Relaxed structures from a DFT study of atomic O adsorbed on Al/Ni-terminated NiAl(110) precovered with 8.5 CO per nm²

They can include metastable forms and reference structures, such as a clean host or a free molecule. Learned potentials proposed many of the starting structures, and made any amorphous part.

A slab (Al32C8Ni32O9), relaxed in rev-vdW-DF2 with the first 32 atoms held:
81
Lattice="9.9787 0 0 -3.3262 9.408 0 0 0 22.5" pbc="T T F"
Ni 0 0 6
Al 2.495 0 6
Ni 4.989 0 6
Al 7.484 0 6
Al -0.832 2.352 6
Ni 1.663 2.352 6
Al 4.158 2.352 6
Ni 6.652 2.352 6
Ni -1.663 4.704 6
Al 0.832 4.704 6
Ni 3.326 4.704 6
Al 5.821 4.704 6
Al -2.495 7.056 6
Ni 0 7.056 6
Al 2.495 7.056 6
Ni 4.989 7.056 6
Al 0.832 1.176 8.037
Ni 3.326 1.176 8.037
Al 5.821 1.176 8.037
Ni 8.316 1.176 8.037
Ni 0 3.528 8.037
Al 2.495 3.528 8.037
Ni 4.989 3.528 8.037
Al 7.484 3.528 8.037
Al -0.832 5.88 8.037
Ni 1.663 5.88 8.037
Al 4.158 5.88 8.037
Ni 6.653 5.88 8.037
Ni -1.663 8.232 8.037
Al 0.832 8.232 8.037
Ni 3.326 8.232 8.037
Al 5.821 8.232 8.037
Ni 6.659 2.307 10.02
Ni 5.051 7.013 9.97
Ni 0.045 7.066 10.02
Ni 4.977 0.009 10.094
Al -0.821 2.32 10.057
Ni 1.67 2.349 10.069
Al 4.152 2.381 10.063
Ni -1.624 4.677 10.083
Al 0.866 4.706 10.057
Al 5.859 4.686 10.078
Ni 3.378 4.786 10.121
Al -2.464 7.027 10.078
Al 2.536 7.104 10.137
Ni 6.593 9.333 10.121
Al -0.86 9.405 10.063
Al 4.127 9.355 10.137
Al 0.803 1.174 12.031
Al 7.504 3.426 12.037
Al 2.489 3.558 12.032
Al -0.728 5.898 12.037
Ni 3.241 1.237 12.139
Al 5.768 1.272 12.058
Ni 6.903 5.703 12.12
Al 4.218 5.932 12.119
Al 5.792 8.159 12.118
Al 0.724 8.252 12.059
Ni 8.345 1.136 12.17
Ni 0.007 3.526 12.185
Ni 4.963 3.595 12.208
Ni 1.712 5.871 12.17
Ni -1.735 8.236 12.207
Ni 2.995 8.47 12.605
O 4.641 7.303 13.171
C 8.409 0.925 13.928
C 3.094 1.34 13.903
C 7.085 5.577 13.883
C 1.933 5.895 13.928
C 0.005 3.534 13.957
C 4.841 3.727 13.97
C -1.91 8.313 13.969
C 2.446 8.873 14.231
O 2.971 1.426 15.048
O 7.238 5.47 15.023
O 8.471 0.832 15.077
O 0.007 3.537 15.112
O 4.764 3.8 15.12
O 2.042 5.878 15.077
O -2.011 8.364 15.117
O 2.15 9.094 15.323

A slab (Al32C8Ni32O9), relaxed in rev-vdW-DF2 with the first 32 atoms held:
81
Lattice="9.9787 0 0 -3.3262 9.408 0 0 0 22.5" pbc="T T F"
Ni 0 0 6
Al 2.495 0 6
Ni 4.989 0 6
Al 7.484 0 6
Al -0.832 2.352 6
Ni 1.663 2.352 6
Al 4.158 2.352 6
Ni 6.652 2.352 6
Ni -1.663 4.704 6
Al 0.832 4.704 6
Ni 3.326 4.704 6
Al 5.821 4.704 6
Al -2.495 7.056 6
Ni 0 7.056 6
Al 2.495 7.056 6
Ni 4.989 7.056 6
Al 0.832 1.176 8.037
Ni 3.326 1.176 8.037
Al 5.821 1.176 8.037
Ni 8.316 1.176 8.037
Ni 0 3.528 8.037
Al 2.495 3.528 8.037
Ni 4.989 3.528 8.037
Al 7.484 3.528 8.037
Al -0.832 5.88 8.037
Ni 1.663 5.88 8.037
Al 4.158 5.88 8.037
Ni 6.653 5.88 8.037
Ni -1.663 8.232 8.037
Al 0.832 8.232 8.037
Ni 3.326 8.232 8.037
Al 5.821 8.232 8.037
Ni 6.655 2.307 10.026
Ni 5.05 7.013 9.971
Ni 0.045 7.065 10.015
Ni 4.972 0.005 10.094
Ni 1.668 2.349 10.069
Al 9.155 2.323 10.056
Al 4.149 2.379 10.063
Ni -1.623 4.682 10.083
Al 0.866 4.707 10.058
Al 5.859 4.686 10.076
Ni 3.378 4.785 10.121
Al -2.465 7.03 10.078
Al 2.534 7.103 10.139
Ni 6.589 9.335 10.122
Al -0.864 9.405 10.064
Al 4.123 9.354 10.134
Al 0.794 1.179 12.031
Al 7.503 3.431 12.035
Al 2.489 3.557 12.033
Al -0.73 5.903 12.039
Ni 3.233 1.236 12.139
Al 5.762 1.265 12.057
Ni 6.899 5.709 12.118
Al 4.219 5.929 12.121
Al 0.713 8.249 12.06
Al 5.783 8.163 12.117
Ni 8.333 1.139 12.165
Ni 0.004 3.53 12.186
Ni 4.968 3.589 12.205
Ni 1.711 5.866 12.174
Ni -1.747 8.244 12.213
Ni 2.982 8.458 12.607
O 4.634 7.305 13.171
C 8.371 0.935 13.925
C 3.082 1.345 13.902
C 7.081 5.591 13.882
C 1.95 5.869 13.93
C -0.01 3.534 13.958
C 4.878 3.69 13.97
C -1.948 8.335 13.97
C 2.416 8.848 14.231
O 2.953 1.433 15.047
O 7.233 5.492 15.022
O 8.415 0.848 15.075
O -0.016 3.537 15.112
O 4.825 3.741 15.122
O 2.073 5.835 15.077
O -2.068 8.399 15.117
O 2.105 9.056 15.321

A slab (Al32C8Ni32O9), relaxed in rev-vdW-DF2 with the first 32 atoms held:
81
Lattice="9.9787 0 0 -3.3262 9.408 0 0 0 22.5" pbc="T T F"
Ni 0 0 6
Al 2.495 0 6
Ni 4.989 0 6
Al 7.484 0 6
Al -0.832 2.352 6
Ni 1.663 2.352 6
Al 4.158 2.352 6
Ni 6.652 2.352 6
Ni -1.663 4.704 6
Al 0.832 4.704 6
Ni 3.326 4.704 6
Al 5.821 4.704 6
Al -2.495 7.056 6
Ni 0 7.056 6
Al 2.495 7.056 6
Ni 4.989 7.056 6
Al 0.832 1.176 8.037
Ni 3.326 1.176 8.037
Al 5.821 1.176 8.037
Ni 8.316 1.176 8.037
Ni 0 3.528 8.037
Al 2.495 3.528 8.037
Ni 4.989 3.528 8.037
Al 7.484 3.528 8.037
Al -0.832 5.88 8.037
Ni 1.663 5.88 8.037
Al 4.158 5.88 8.037
Ni 6.653 5.88 8.037
Ni -1.663 8.232 8.037
Al 0.832 8.232 8.037
Ni 3.326 8.232 8.037
Al 5.821 8.232 8.037
Al -0.822 2.346 10.037
Ni 1.677 2.322 10.048
Ni 6.624 2.359 10.03
Ni 4.978 7.08 10.011
Al 4.145 9.406 10.032
Al 4.168 2.346 10.055
Ni 8.315 4.65 10.148
Al 0.836 4.705 10.058
Ni 3.346 4.716 10.077
Al 5.843 4.71 10.064
Al -2.464 7.014 10.077
Ni 0.035 7.081 10.119
Al 2.494 7.059 10.077
Al -0.804 9.388 10.08
Ni 6.662 9.375 10.058
Ni 5.016 0.011 10.223
Ni 8.47 1.035 11.934
Al 0.857 1.14 12.027
Al 2.474 3.507 12.002
Al 4.234 5.918 12.03
Al 5.881 8.15 12.028
Ni 0.02 3.497 12.146
Ni 4.876 3.624 12.073
Al -0.752 5.86 12.081
Ni 3.405 8.215 12.139
Ni 3.34 1.197 12.173
Al 5.853 1.213 12.19
Al 7.484 3.431 12.156
Ni 1.754 5.82 12.195
Ni 6.776 5.775 12.23
Ni -1.658 8.198 12.192
Al 0.869 8.206 12.236
O 7.176 1.962 13.164
C 4.844 3.691 13.85
C 3.061 1.411 13.91
C -0.15 3.261 13.893
C 1.99 5.577 13.934
C -2.016 8.396 13.921
C 3.766 8.421 13.863
C 7.02 5.625 13.978
C 0.873 8.203 14.268
O 2.858 1.559 15.039
O -0.221 3.129 15.037
O 4.814 3.75 15.002
O -2.249 8.513 15.049
O 4.001 8.508 14.991
O 2.133 5.414 15.071
O 7.186 5.545 15.118
O 0.861 8.191 15.412

A slab (Al32C8Ni32O8), relaxed in rev-vdW-DF2 with the first 32 atoms held:
80
Lattice="9.9787 0 0 -3.3262 9.408 0 0 0 22.5" pbc="T T F"
Ni 0 0 6
Al 2.495 0 6
Ni 4.989 0 6
Al 7.484 0 6
Al -0.832 2.352 6
Ni 1.663 2.352 6
Al 4.158 2.352 6
Ni 6.652 2.352 6
Ni -1.663 4.704 6
Al 0.832 4.704 6
Ni 3.326 4.704 6
Al 5.821 4.704 6
Al -2.495 7.056 6
Ni 0 7.056 6
Al 2.495 7.056 6
Ni 4.989 7.056 6
Al 0.832 1.176 8.037
Ni 3.326 1.176 8.037
Al 5.821 1.176 8.037
Ni 8.316 1.176 8.037
Ni 0 3.528 8.037
Al 2.495 3.528 8.037
Ni 4.989 3.528 8.037
Al 7.484 3.528 8.037
Al -0.832 5.88 8.037
Ni 1.663 5.88 8.037
Al 4.158 5.88 8.037
Ni 6.653 5.88 8.037
Ni -1.663 8.232 8.037
Al 0.832 8.232 8.037
Ni 3.326 8.232 8.037
Al 5.821 8.232 8.037
Ni 1.663 2.352 10.027
Ni 6.652 2.352 10.029
Ni 0 7.056 10.029
Ni 4.989 7.056 10.032
Ni 0.001 0.002 10.084
Al 2.495 0 10.084
Ni 4.99 0 10.084
Al 7.484 0 10.083
Al -0.832 2.353 10.084
Al 4.158 2.352 10.084
Ni -1.664 4.705 10.084
Al 0.831 4.704 10.084
Ni 3.325 4.703 10.084
Al 5.82 4.704 10.083
Al -2.495 7.057 10.083
Al 2.494 7.056 10.083
Al 0.854 1.209 12.058
Al 5.843 1.208 12.058
Al 2.471 3.496 12.058
Al 7.46 3.498 12.058
Al -0.811 5.912 12.058
Al 4.178 5.911 12.058
Al 0.809 8.201 12.058
Al 5.799 8.203 12.058
Ni 3.366 1.148 12.216
Ni 8.355 1.15 12.215
Ni -0.042 3.558 12.217
Ni 4.948 3.555 12.215
Ni 1.701 5.852 12.215
Ni 6.689 5.854 12.213
Ni -1.703 8.261 12.215
Ni 3.287 8.26 12.213
C 3.524 1.036 13.977
C 8.511 1.038 13.975
C -0.201 3.67 13.977
C 4.79 3.669 13.976
C 1.859 5.742 13.976
C 6.848 5.742 13.974
C -1.862 8.373 13.976
C 3.127 8.373 13.973
O 3.63 0.961 15.124
O 8.616 0.964 15.123
O -0.308 3.746 15.124
O 4.683 3.744 15.123
O 1.964 5.667 15.123
O 6.954 5.667 15.121
O -1.969 8.449 15.123
O 3.02 8.449 15.12
